Relaxed surfaces of GeGa2RhPd4 (Pbam)

Miller indices refer to the conventional cell with roughly a = 5.4 Å, b = 10.4 Å, c = 4.0 Å. A slab's termination, or an adsorbate's site, needn't be the most stable one. Unless it was free, the lattice is the bulk crystal's, which may come from another functional.

A (100) slab (8 Ga, 4 Ge, 16 Pd and 4 Rh atoms), relaxed in r2SCAN+rVV10:
32
Lattice="4.0252 0 0 0 10.4805 0 0 0 24.3776" pbc="T T F"
Pd 2.013 6.524 7.388
Pd 0 2.811 7.462
Ga 2.013 9.087 7.652
Ge 0 5.223 8.011
Ga 2.013 1.497 8.063
Rh 0 0.029 8.47
Pd 0 7.741 8.771
Pd 2.013 4.087 8.941
Ga 2.013 6.654 10.02
Pd 0 2.374 10.138
Pd 2.013 9.264 10.146
Rh 0 5.218 10.761
Ge 0 0.033 10.921
Ga 2.013 3.661 11.383
Pd 0 8.053 11.553
Pd 2.013 1.112 11.861
Pd 2.013 6.352 12.516
Pd 0 2.813 12.825
Ga 2.013 8.902 12.994
Ge 0 5.274 13.457
Rh 0 10.458 13.616
Pd 2.013 4.023 14.231
Pd 0 7.615 14.24
Ga 2.013 1.414 14.357
Pd 2.013 9.327 15.437
Pd 0 2.501 15.606
Rh 0 5.269 15.907
Ga 2.013 6.738 16.315
Ge 0 10.463 16.367
Ga 2.013 3.847 16.726
Pd 0 8.051 16.916
Pd 2.013 1.283 16.99

A (201) slab (20 Ga, 10 Ge, 40 Pd and 10 Rh atoms), relaxed in r2SCAN+rVV10:
80
Lattice="9.7116 0 0 0 10.4805 0 0 0 24.452" pbc="T T F"
Ga 4.886 6.934 7.083
Ga 0.03 8.786 7.083
Pd 7.389 7.582 7.278
Pd 2.533 8.139 7.278
Ge 3.047 0.081 7.538
Ge 7.903 5.159 7.538
Pd 0.379 6.249 7.499
Pd 5.235 9.472 7.499
Rh 3.169 5.357 8.041
Rh 8.025 10.364 8.041
Pd 0.871 1.176 8.063
Ga 5.935 1.466 8.132
Ga 1.079 3.774 8.132
Pd 5.727 4.065 8.063
Pd 3.374 2.436 8.178
Pd 8.23 2.804 8.178
Ga 1.782 6.817 9.457
Pd 4.23 7.698 9.484
Pd 9.086 8.023 9.484
Ga 6.638 8.904 9.457
Pd 6.855 6.265 9.643
Pd 1.999 9.456 9.643
Ge 4.622 5.25 9.987
Ge 9.478 10.47 9.987
Rh 9.54 5.249 10.14
Rh 4.684 10.471 10.14
Pd 7.25 1.22 10.386
Ga 2.527 1.445 10.404
Ga 7.383 3.795 10.404
Pd 2.394 4.02 10.386
Pd 0.061 2.426 10.458
Pd 4.917 2.814 10.458
Ga 8.18 6.72 11.744
Pd 0.943 7.669 11.696
Pd 5.799 8.051 11.696
Ga 3.324 9.001 11.744
Pd 3.47 6.397 11.876
Pd 8.326 9.324 11.876
Rh 1.22 0 12.226
Ge 6.076 0 12.226
Ge 1.22 5.24 12.226
Rh 6.076 5.24 12.226
Pd 3.827 1.157 12.576
Pd 8.682 4.083 12.576
Ga 8.828 1.48 12.708
Ga 3.972 3.761 12.708
Pd 6.354 2.429 12.756
Pd 1.498 2.811 12.756
Ga 4.769 6.685 14.048
Pd 7.236 7.666 13.994
Pd 2.38 8.054 13.994
Ga 9.625 9.035 14.048
Pd 0.046 6.461 14.065
Pd 4.902 9.26 14.065
Rh 7.468 0.009 14.312
Rh 2.613 5.231 14.312
Ge 2.675 0.01 14.465
Ge 7.53 5.23 14.465
Pd 0.442 1.024 14.809
Pd 5.297 4.216 14.809
Ga 5.514 1.577 14.995
Pd 3.066 2.458 14.968
Pd 7.922 2.782 14.968
Ga 0.658 3.663 14.995
Ga 1.362 6.707 16.32
Pd 3.922 7.677 16.274
Pd 8.778 8.044 16.274
Ga 6.218 9.014 16.32
Rh 4.127 0.117 16.411
Rh 8.983 5.124 16.411
Pd 6.426 6.416 16.389
Pd 1.57 9.305 16.389
Ge 4.249 5.321 16.914
Ge 9.105 10.4 16.914
Pd 6.918 1.009 16.953
Pd 2.062 4.232 16.953
Pd 9.619 2.342 17.174
Pd 4.764 2.898 17.174
Ga 2.41 1.694 17.369
Ga 7.266 3.546 17.369

A (110) slab (12 Ga, 6 Ge, 24 Pd and 6 Rh atoms), relaxed in r2SCAN+rVV10 with the first 19 atoms held:
48
Lattice="4.0252 0 0 0 11.8045 0 0 0 29.0626" pbc="T T F"
Pd 0 6.796 11.663
Pd 2.013 11.459 11.993
Ga 2.013 8.648 12.247
Pd 0 1.508 12.848
Pd 2.013 3.571 13.021
Ge 0 4.999 13.346
Ge 0 10.901 13.346
Pd 2.013 6.426 13.671
Pd 0 8.49 13.844
Ga 2.013 1.349 14.445
Pd 2.013 10.343 14.699
Pd 0 3.201 15.029
Ga 2.013 7.899 15.695
Rh 0 0.346 15.757
Ga 2.013 4.598 15.82
Rh 0 6.249 15.757
Pd 0 9.296 16.485
Pd 2.013 2.154 16.815
Ga 2.013 11.148 17.07
Pd 2.013 9.11 7.338
Pd 0 10.792 8.127
Pd 2.013 1.026 8.356
Ge 0 2.511 8.381
Ge 0 8.239 8.377
Pd 2.013 3.779 8.909
Pd 0 5.886 9.052
Ga 2.013 10.571 9.589
Pd 2.013 7.866 9.854
Pd 0 0.691 10.252
Ga 2.013 5.454 10.684
Ga 2.013 2.143 10.911
Rh 0 3.815 11.055
Rh 0 9.665 11.079
Pd 0 4.051 17.734
Pd 2.013 6.023 17.883
Ge 0 1.593 18.103
Ge 0 7.439 18.158
Pd 2.013 8.943 18.381
Pd 0 10.89 18.668
Pd 2.013 0.801 19.36
Ga 2.013 4.185 19.826
Pd 0 5.774 20.033
Rh 0 2.707 20.285
Rh 0 8.646 20.347
Ga 2.013 10.237 20.68
Ga 2.013 7.222 20.789
Pd 0 0.043 21.224
Ga 2.013 1.853 21.565

A (041) slab (20 Ga, 10 Ge, 40 Pd and 10 Rh atoms), relaxed in r2SCAN+rVV10:
80
Lattice="5.4318 0 0 0 19.2115 0 0 0 23.5423" pbc="T T F"
Ge 2.816 6.244 7.185
Ge 5.331 15.849 7.185
Ga 4.692 3.759 7.289
Pd 3.667 8.57 7.314
Ga 3.455 13.365 7.289
Pd 4.481 18.176 7.314
Pd 0.635 1.324 7.357
Ga 0.763 8.754 7.383
Pd 2.081 10.929 7.357
Ga 1.953 18.36 7.383
Rh 0.051 6.246 7.501
Rh 2.665 15.852 7.501
Pd 3.358 1.581 7.594
Pd 1.775 4.001 7.554
Pd 4.79 11.186 7.594
Pd 0.941 13.607 7.554
Ga 4.727 0.36 9.408
Pd 3.653 5.153 9.413
Pd 2.046 7.497 9.361
Ga 3.42 9.966 9.408
Pd 4.495 14.759 9.413
Pd 0.67 17.103 9.361
Ge 2.689 2.861 9.547
Ge 0.026 12.467 9.547
Pd 1.793 0.508 9.742
Rh 0.105 2.855 9.679
Ga 0.731 5.349 9.711
Pd 0.923 10.113 9.742
Rh 2.611 12.461 9.679
Ga 1.985 14.955 9.711
Pd 4.772 7.774 9.791
Pd 3.375 17.379 9.791
Pd 3.655 1.799 11.596
Pd 2.058 4.156 11.583
Ga 3.412 6.599 11.569
Pd 4.493 11.405 11.596
Pd 0.658 13.762 11.583
Ga 4.736 16.205 11.569
Ge 0 9.091 11.771
Rh 2.716 9.091 11.771
Rh 0 18.697 11.771
Ge 2.716 18.697 11.771
Pd 0.939 6.777 11.947
Pd 1.777 16.383 11.947
Ga 0.696 1.977 11.973
Pd 4.774 4.42 11.959
Ga 2.02 11.583 11.973
Pd 3.374 14.026 11.959
Pd 2.056 0.803 13.751
Ga 3.447 3.227 13.832
Pd 4.509 8.069 13.801
Pd 0.66 10.408 13.751
Ga 4.701 12.833 13.832
Pd 3.639 17.674 13.801
Rh 2.821 5.721 13.864
Rh 5.327 15.327 13.864
Ge 5.405 5.715 13.996
Ge 2.742 15.32 13.996
Pd 0.937 3.423 14.129
Ga 2.011 8.216 14.134
Pd 1.779 13.029 14.129
Ga 0.705 17.822 14.134
Pd 4.762 1.079 14.181
Pd 3.385 10.684 14.181
Pd 0.642 6.996 15.949
Pd 2.074 16.601 15.949
Rh 2.766 2.33 16.041
Pd 4.491 4.575 15.988
Rh 5.381 11.936 16.041
Pd 3.657 14.181 15.988
Pd 0.951 0.006 16.228
Pd 3.351 7.253 16.186
Ga 4.669 9.428 16.159
Pd 1.765 9.611 16.228
Pd 4.797 16.858 16.186
Ga 3.479 19.034 16.159
Ga 1.976 4.817 16.253
Ga 0.739 14.423 16.253
Ge 0.1 2.333 16.357
Ge 2.615 11.938 16.357

A (120) slab (24 Ga, 12 Ge, 48 Pd and 12 Rh atoms), relaxed in r2SCAN+rVV10:
96
Lattice="8.0505 0 0 0 15.095 0 0 0 25.654" pbc="T T F"
Rh 0 5.467 7.378
Pd 0 2.496 7.592
Pd 4.025 2.51 7.568
Ga 2.068 0.786 7.673
Ga 5.982 0.786 7.673
Ga 2.048 4.18 7.671
Ga 6.003 4.18 7.671
Ge 0 13.338 7.809
Ge 0 7.608 8.411
Pd 0 11.038 8.403
Pd 2.351 13.409 8.408
Pd 5.7 13.409 8.408
Pd 4.025 11.018 8.467
Ge 4.025 7.953 8.907
Pd 2.12 6.286 9.117
Pd 5.93 6.286 9.117
Pd 1.873 9.061 9.052
Pd 6.177 9.061 9.052
Rh 0 0.28 9.193
Rh 4.025 0.419 9.341
Pd 1.957 2.389 9.626
Pd 6.093 2.389 9.626
Pd 4.025 4.308 9.604
Pd 0 4.394 9.802
Ga 2.033 11.341 9.993
Ga 6.018 11.341 9.993
Pd 0 12.857 10.549
Pd 4.025 12.859 10.594
Ga 2.016 14.689 10.584
Ga 6.035 14.689 10.584
Pd 0 6.911 10.967
Ge 0 2.292 11.138
Ge 4.025 2.252 11.057
Pd 4.025 6.719 11.13
Rh 4.025 9.862 11.057
Rh 0 10.017 11.054
Ga 2.065 4.767 11.204
Ga 5.985 4.767 11.204
Ga 2.004 8.351 11.491
Ga 6.047 8.351 11.491
Pd 0 0.066 12.183
Pd 4.025 0.033 12.258
Pd 2.042 2.052 12.541
Pd 6.009 2.052 12.541
Pd 1.999 13.151 12.581
Pd 6.052 13.151 12.581
Rh 0 4.197 12.813
Rh 4.025 4.163 12.841
Ge 0 11.734 12.846
Ge 4.025 11.721 12.808
Pd 1.984 6.308 13.113
Pd 6.067 6.308 13.113
Pd 2.027 10.304 13.073
Pd 6.024 10.304 13.073
Pd 0 8.327 13.396
Pd 4.025 8.294 13.471
Ga 2.022 0.009 14.163
Ga 6.029 0.009 14.163
Pd 0 1.641 14.524
Ga 1.96 3.593 14.45
Ga 6.091 3.593 14.45
Ge 4.025 6.068 14.516
Ge 0 6.108 14.597
Rh 4.025 13.438 14.6
Rh 0 13.593 14.597
Pd 4.025 1.449 14.687
Ga 2.01 8.766 15.07
Ga 6.041 8.766 15.07
Pd 0 10.596 15.06
Pd 4.025 10.598 15.105
Ga 1.993 12.114 15.661
Ga 6.058 12.114 15.661
Pd 4.025 3.966 15.852
Pd 2.068 5.971 16.028
Pd 5.982 5.971 16.028
Pd 0 4.052 16.05
Rh 0 7.941 16.313
Pd 1.905 2.074 16.537
Pd 6.146 2.074 16.537
Rh 4.025 8.08 16.461
Pd 2.152 14.394 16.602
Pd 5.899 14.394 16.602
Ge 0 0.407 16.747
Ge 4.025 0.752 17.243
Pd 1.674 10.046 17.246
Pd 6.376 10.046 17.246
Pd 0 12.437 17.187
Pd 4.025 12.417 17.251
Ge 4.025 10.117 17.845
Ga 1.978 4.18 17.983
Ga 6.073 4.18 17.983
Ga 1.957 7.574 17.981
Ga 6.094 7.574 17.981
Pd 0 5.85 18.086
Pd 4.025 5.864 18.062
Rh 4.025 2.893 18.276
